Relaxed structures from a DFT study of CH3CNC(CH2)CH2 adsorbed on Al-terminated θ-CuAl2(001)

They can include metastable forms and reference structures, such as a clean host or a free molecule. Learned potentials proposed many of the starting structures, and made any amorphous part.

A slab (Al64C5Cu24H7N), relaxed in rev-vdW-DF2 with the first 48 atoms held:
101
Lattice="12.0884 0 0 0 12.0884 0 0 0 25" pbc="T T F"
Al 3.979 0.957 6
Al 10.023 0.957 6
Al 0.957 2.065 6
Al 7.001 2.065 6
Al 5.088 3.979 6
Al 11.132 3.979 6
Al 2.065 5.088 6
Al 8.11 5.088 6
Al 3.979 7.001 6
Al 10.023 7.001 6
Al 0.957 8.11 6
Al 7.001 8.11 6
Al 5.088 10.023 6
Al 11.132 10.023 6
Al 2.065 11.132 6
Al 8.11 11.132 6
Cu 0 0 7.218
Cu 6.044 0 7.218
Cu 3.022 3.022 7.218
Cu 9.066 3.022 7.218
Cu 0 6.044 7.218
Cu 6.044 6.044 7.218
Cu 3.022 9.066 7.218
Cu 9.066 9.066 7.218
Al 2.065 0.957 8.435
Al 8.11 0.957 8.435
Al 5.088 2.065 8.435
Al 11.132 2.065 8.435
Al 0.957 3.979 8.435
Al 7.001 3.979 8.435
Al 3.979 5.088 8.435
Al 10.023 5.088 8.435
Al 2.065 7.001 8.435
Al 8.11 7.001 8.435
Al 5.088 8.11 8.435
Al 11.132 8.11 8.435
Al 0.957 10.023 8.435
Al 7.001 10.023 8.435
Al 3.979 11.132 8.435
Al 10.023 11.132 8.435
Cu 0 0 9.653
Cu 6.044 0 9.653
Cu 3.022 3.022 9.653
Cu 9.066 3.022 9.653
Cu 0 6.044 9.653
Cu 6.044 6.044 9.653
Cu 3.022 9.066 9.653
Cu 9.066 9.066 9.653
Al 8.143 11.139 10.749
Al 3.93 0.941 10.806
Al 10.024 0.933 10.77
Al 0.94 2.048 10.81
Al 7 2.089 10.83
Al 5.102 3.99 10.819
Al 11.139 3.955 10.811
Al 2.072 5.125 10.824
Al 8.114 5.094 10.767
Al 0.944 8.116 10.793
Al 11.114 10 10.84
Al 3.983 7.033 10.859
Al 10.013 6.995 10.862
Al 7.012 8.108 10.871
Al 5.12 10.014 10.854
Al 2.016 11.095 10.888
Cu 9.08 9.018 12.04
Cu 6.018 0.078 12.107
Cu 3.013 3.034 12.119
Cu 9.073 2.97 12.114
Cu 12.046 6.031 12.137
Cu 6.027 6.068 12.13
Cu 3.077 9.082 12.202
Cu 11.977 11.976 12.211
Al 8.327 0.793 13.002
Al 9.877 5.107 13.011
Al 1.973 0.982 13.149
Al 11.159 2.049 13.109
Al 5.165 2.214 13.074
Al 0.911 3.927 13.088
Al 3.89 5.164 13.094
Al 0.761 9.762 13.076
Al 7.162 10.298 13.129
Al 3.884 11.286 13.08
Al 7.065 4.045 13.162
Al 2.007 7.023 13.157
Al 5.248 8.19 13.166
Al 8.016 6.943 13.31
Al 10.943 7.873 13.451
Al 9.991 10.776 13.54
C 6.606 9.013 14.556
N 7.808 8.17 14.786
C 8.963 8.666 15.298
C 10.115 7.761 15.375
C 9.239 10.074 15.488
H 9.851 6.726 15.62
H 5.003 10.011 15.644
H 8.382 10.73 15.664
C 5.91 9.418 15.853
H 10.89 8.132 16.06
H 10.045 10.272 16.204
H 5.603 8.532 16.437
H 6.555 10.026 16.51

A slab (Al64C5Cu24H7N), relaxed in rev-vdW-DF2 with the first 48 atoms held:
101
Lattice="12.0884 0 0 0 12.0884 0 0 0 25" pbc="T T F"
Al 3.979 0.957 6
Al 10.023 0.957 6
Al 0.957 2.065 6
Al 7.001 2.065 6
Al 5.088 3.979 6
Al 11.132 3.979 6
Al 2.065 5.088 6
Al 8.11 5.088 6
Al 3.979 7.001 6
Al 10.023 7.001 6
Al 0.957 8.11 6
Al 7.001 8.11 6
Al 5.088 10.023 6
Al 11.132 10.023 6
Al 2.065 11.132 6
Al 8.11 11.132 6
Cu 0 0 7.218
Cu 6.044 0 7.218
Cu 3.022 3.022 7.218
Cu 9.066 3.022 7.218
Cu 0 6.044 7.218
Cu 6.044 6.044 7.218
Cu 3.022 9.066 7.218
Cu 9.066 9.066 7.218
Al 2.065 0.957 8.435
Al 8.11 0.957 8.435
Al 5.088 2.065 8.435
Al 11.132 2.065 8.435
Al 0.957 3.979 8.435
Al 7.001 3.979 8.435
Al 3.979 5.088 8.435
Al 10.023 5.088 8.435
Al 2.065 7.001 8.435
Al 8.11 7.001 8.435
Al 5.088 8.11 8.435
Al 11.132 8.11 8.435
Al 0.957 10.023 8.435
Al 7.001 10.023 8.435
Al 3.979 11.132 8.435
Al 10.023 11.132 8.435
Cu 0 0 9.653
Cu 6.044 0 9.653
Cu 3.022 3.022 9.653
Cu 9.066 3.022 9.653
Cu 0 6.044 9.653
Cu 6.044 6.044 9.653
Cu 3.022 9.066 9.653
Cu 9.066 9.066 9.653
Al 9.998 0.934 10.782
Al 0.975 2.053 10.785
Al 6.965 2.063 10.785
Al 11.142 3.957 10.809
Al 2.062 5.102 10.801
Al 8.096 5.086 10.844
Al 3.942 6.999 10.78
Al 10.007 6.988 10.843
Al 0.96 8.145 10.786
Al 6.994 8.11 10.804
Al 5.082 10.024 10.789
Al 11.165 10.028 10.818
Al 8.117 11.14 10.8
Al 3.976 0.95 10.874
Al 5.058 3.937 10.854
Al 2.073 11.161 10.915
Cu 12.086 -0.001 12.129
Cu 9.003 3.037 12.101
Cu 6.037 5.985 12.121
Cu 12.057 6.077 12.105
Cu 9.123 9.044 12.117
Cu 3.054 9.145 12.144
Cu 6.021 12.024 12.123
Cu 3.001 3.017 12.2
Al 3.824 5.272 13.028
Al 11.323 8.279 13.047
Al 8.084 0.968 13.119
Al 10.982 2.087 13.107
Al 6.823 3.788 13.059
Al 0.836 4.035 13.074
Al 9.973 5.113 13.116
Al 8.125 6.961 13.124
Al 5.141 8.021 13.073
Al 7.09 9.914 13.083
Al 9.953 11.185 13.084
Al 1.964 7.134 13.167
Al 1.486 1.437 13.406
Al 5.082 1.835 13.36
Al 1.093 10.145 13.394
Al 4.518 10.632 13.487
C 3.643 1.85 14.675
N 2.579 0.894 14.832
C 2.731 11.711 15.239
C 1.553 10.858 15.289
C 4.05 11.136 15.427
H 4.234 3.763 15.521
H 0.645 11.404 15.581
C 3.518 2.944 15.699
H 2.495 3.371 15.745
H 4.824 11.858 15.718
H 1.7 9.976 15.925
H 4.055 10.232 16.046
H 3.724 2.529 16.705

A slab (Al64C5Cu24H7N), relaxed in rev-vdW-DF2 with the first 48 atoms held:
101
Lattice="12.0884 0 0 0 12.0884 0 0 0 25" pbc="T T F"
Al 3.979 0.957 6
Al 10.023 0.957 6
Al 0.957 2.065 6
Al 7.001 2.065 6
Al 5.088 3.979 6
Al 11.132 3.979 6
Al 2.065 5.088 6
Al 8.11 5.088 6
Al 3.979 7.001 6
Al 10.023 7.001 6
Al 0.957 8.11 6
Al 7.001 8.11 6
Al 5.088 10.023 6
Al 11.132 10.023 6
Al 2.065 11.132 6
Al 8.11 11.132 6
Cu 0 0 7.218
Cu 6.044 0 7.218
Cu 3.022 3.022 7.218
Cu 9.066 3.022 7.218
Cu 0 6.044 7.218
Cu 6.044 6.044 7.218
Cu 3.022 9.066 7.218
Cu 9.066 9.066 7.218
Al 2.065 0.957 8.435
Al 8.11 0.957 8.435
Al 5.088 2.065 8.435
Al 11.132 2.065 8.435
Al 0.957 3.979 8.435
Al 7.001 3.979 8.435
Al 3.979 5.088 8.435
Al 10.023 5.088 8.435
Al 2.065 7.001 8.435
Al 8.11 7.001 8.435
Al 5.088 8.11 8.435
Al 11.132 8.11 8.435
Al 0.957 10.023 8.435
Al 7.001 10.023 8.435
Al 3.979 11.132 8.435
Al 10.023 11.132 8.435
Cu 0 0 9.653
Cu 6.044 0 9.653
Cu 3.022 3.022 9.653
Cu 9.066 3.022 9.653
Cu 0 6.044 9.653
Cu 6.044 6.044 9.653
Cu 3.022 9.066 9.653
Cu 9.066 9.066 9.653
Al 10.029 0.969 10.791
Al 0.94 2.062 10.811
Al 5.118 3.948 10.769
Al 11.12 3.95 10.836
Al 2.092 5.105 10.803
Al 8.111 5.072 10.834
Al 3.981 7.007 10.828
Al 10.005 6.981 10.8
Al 0.957 8.112 10.826
Al 6.959 8.156 10.774
Al 2.088 11.143 10.837
Al 8.131 11.187 10.757
Al 3.974 0.957 10.856
Al 7.003 2.026 10.908
Al 11.134 10.034 10.855
Al 5.024 10.076 10.898
Cu 6 0.002 12.075
Cu 3.013 3.028 12.083
Cu 0.004 6.017 12.119
Cu 6.064 6.05 12.104
Cu 9.083 9.106 12.103
Cu 9.016 2.963 12.201
Cu 3.046 9.08 12.194
Cu 0.013 12.065 12.161
Al 6.855 3.909 13.048
Al 7.025 10.036 13.047
Al 9.796 11.382 13.037
Al 2.12 0.925 13.065
Al 11.146 2.063 13.134
Al 0.918 3.922 13.087
Al 4.024 5.05 13.129
Al 9.967 5.125 13.096
Al 2.138 6.902 13.089
Al 8.138 7.022 13.08
Al 5.192 8.114 13.091
Al 11.103 8.067 13.127
Al 0.87 9.895 13.075
Al 4.944 2.119 13.305
Al 7.776 1.034 13.545
Al 4.336 10.828 13.655
C 3.252 0.262 14.572
N 4.484 1.044 14.829
C 5.534 0.371 15.374
C 6.846 1.035 15.442
C 5.427 11.038 15.56
H 1.501 11.523 15.569
H 6.761 2.089 15.74
C 2.429 12.063 15.827
H 6.357 10.545 15.861
H 7.533 0.514 16.123
H 4.581 10.644 16.133
H 2.13 0.917 16.321
H 2.948 11.46 16.594

A slab (Al64C5Cu24H7N), relaxed in rev-vdW-DF2 with the first 48 atoms held:
101
Lattice="12.0884 0 0 0 12.0884 0 0 0 25" pbc="T T F"
Al 3.979 0.957 6
Al 10.023 0.957 6
Al 0.957 2.065 6
Al 7.001 2.065 6
Al 5.088 3.979 6
Al 11.132 3.979 6
Al 2.065 5.088 6
Al 8.11 5.088 6
Al 3.979 7.001 6
Al 10.023 7.001 6
Al 0.957 8.11 6
Al 7.001 8.11 6
Al 5.088 10.023 6
Al 11.132 10.023 6
Al 2.065 11.132 6
Al 8.11 11.132 6
Cu 0 0 7.218
Cu 6.044 0 7.218
Cu 3.022 3.022 7.218
Cu 9.066 3.022 7.218
Cu 0 6.044 7.218
Cu 6.044 6.044 7.218
Cu 3.022 9.066 7.218
Cu 9.066 9.066 7.218
Al 2.065 0.957 8.435
Al 8.11 0.957 8.435
Al 5.088 2.065 8.435
Al 11.132 2.065 8.435
Al 0.957 3.979 8.435
Al 7.001 3.979 8.435
Al 3.979 5.088 8.435
Al 10.023 5.088 8.435
Al 2.065 7.001 8.435
Al 8.11 7.001 8.435
Al 5.088 8.11 8.435
Al 11.132 8.11 8.435
Al 0.957 10.023 8.435
Al 7.001 10.023 8.435
Al 3.979 11.132 8.435
Al 10.023 11.132 8.435
Cu 0 0 9.653
Cu 6.044 0 9.653
Cu 3.022 3.022 9.653
Cu 9.066 3.022 9.653
Cu 0 6.044 9.653
Cu 6.044 6.044 9.653
Cu 3.022 9.066 9.653
Cu 9.066 9.066 9.653
Al 9.988 0.937 10.771
Al 0.931 2.071 10.798
Al 6.996 2.083 10.813
Al 5.094 3.988 10.774
Al 11.116 3.967 10.814
Al 3.997 6.985 10.827
Al 10.008 6.961 10.767
Al 0.942 8.12 10.799
Al 7.009 8.094 10.848
Al 5.112 10.022 10.822
Al 11.126 10.003 10.833
Al 8.095 11.145 10.769
Al 2.075 11.157 10.823
Al 3.973 1.001 10.885
Al 8.114 5.049 10.864
Al 2.082 5.076 10.854
Cu 9.064 2.986 12.053
Cu 0.049 6.026 12.071
Cu 9.052 9.049 12.116
Cu 3.041 9.068 12.117
Cu 6.03 0.08 12.153
Cu 2.956 3.041 12.209
Cu 6.129 5.995 12.201
Cu 12.057 12.056 12.155
Al 5.312 2.426 13.039
Al 8.318 6.89 13.048
Al 9.793 11.209 12.988
Al 0.635 3.756 13.078
Al 3.983 5.139 13.134
Al 2.109 6.978 13.1
Al 11.107 8.031 13.133
Al 5.161 8.156 13.101
Al 0.892 9.897 13.084
Al 6.983 10.071 13.124
Al 3.924 11.182 13.102
Al 2.037 0.921 13.151
Al 10.225 5.027 13.278
Al 7.913 1.108 13.413
Al 10.784 1.669 13.365
Al 7.419 4.156 13.56
C 11.185 3.847 14.63
N 10.363 2.65 14.939
C 8.309 1.504 15.441
C 9.088 2.737 15.382
C 8.36 3.986 15.508
H 0.43 5.247 15.643
H 8.962 4.882 15.688
H 8.887 0.631 15.765
C 11.883 4.377 15.878
H 7.379 1.603 16.012
H 7.516 3.927 16.208
H 0.426 3.609 16.358
H 11.143 4.7 16.633
